Relaxed structures: In0.25Ga0.75As/In0.4375Al0.5625P on In0.25Ga0.75As(001)

Each layer is strained to the substrate's lattice, and an alloy is one quasirandom cell.

A superlattice of the two layers (Al14As24Ga17In17P24), relaxed in r2SCAN:
96
Lattice="8.1459 0 0 0 8.1459 0 0 0 33.8207" pbc="T T T"
Ga 4.124 4.084 0.727
Ga 8.088 4.087 0.657
Ga 4.136 8.132 0.73
In 8.089 8.13 0.674
As 2.016 4.07 1.982
As 2.121 0.002 2.069
As 6.122 4.083 2.192
As 6.034 8.139 2.28
In 2.041 2.06 3.621
Ga 6.099 2.055 3.644
In 2.042 6.086 3.616
Ga 6.1 6.093 3.632
As 4.158 2.047 5.143
As 8.056 2.036 5.131
As 4.173 6.096 5.116
As 8.043 6.108 5.103
Ga 4.118 4.087 6.504
Ga 8.094 4.088 6.505
Ga 4.121 8.128 6.508
Ga 8.096 8.129 6.508
As 2.044 4.158 7.814
As 2.035 8.056 7.838
As 6.095 4.072 7.943
As 6.111 0 7.967
In 2.052 2.048 9.336
Ga 6.097 2.052 9.34
Ga 2.051 6.091 9.318
Ga 6.101 6.094 9.334
As 8.137 6.022 10.698
As 4.18 2.033 10.839
As 8.04 2.128 10.786
As 4.09 6.108 10.754
Ga 4.117 4.089 12.186
Ga 8.088 4.095 12.219
Ga 4.131 8.127 12.193
In 8.093 8.125 12.236
As 2.049 4.074 13.497
As 2.157 0.001 13.584
As 6.076 4.091 13.696
As 5.991 8.136 13.782
In 2.103 2.061 15.139
Ga 6.038 2.056 15.146
In 2.105 6.087 15.137
Ga 6.04 6.096 15.143
As 8.051 2.037 16.523
As 8.045 6.11 16.502
As 4.166 2.046 16.75
As 4.181 6.1 16.73
Al 4.121 4.086 18.126
In 8.091 4.086 18.111
Al 4.124 8.132 18.137
In 8.095 8.134 18.114
P 2.14 4.165 19.425
P 2.132 8.055 19.452
P 6.011 0.005 19.601
P 5.995 4.07 19.576
Al 2.085 6.093 20.809
In 2.09 2.053 20.856
Al 6.062 2.053 20.871
Al 6.063 6.094 20.852
P 0.007 6.01 22.046
P 8.041 2.136 22.174
P 4.066 6.109 22.184
P 4.187 2.037 22.316
Al 4.098 4.108 23.521
Al 8.114 4.111 23.501
Al 4.101 8.111 23.523
In 8.11 8.108 23.512
P 2.041 4.076 24.737
P 2.142 0.002 24.826
P 6.096 4.189 24.849
P 5.993 8.037 24.939
In 2.095 2.06 26.292
In 6.057 2.059 26.293
In 2.094 6.09 26.291
Al 6.064 6.094 26.293
P 8.043 6.109 27.58
P 0.005 2.037 27.702
P 4.19 6.098 27.779
P 4.074 2.042 27.899
Al 4.1 4.105 29.121
In 8.111 4.113 29.132
Al 4.103 8.109 29.133
In 8.115 8.105 29.131
P 2.15 4.194 30.457
P 2.139 8.024 30.484
P 5.987 4.078 30.553
P 6.005 8.141 30.58
In 2.096 2.051 31.839
Al 6.058 2.054 31.834
Al 6.062 6.092 31.843
Al 2.094 6.092 31.869
P 8.036 2.132 33.124
P 8.129 6.014 33.057
P 4.104 6.108 33.223
P 4.195 2.035 33.291
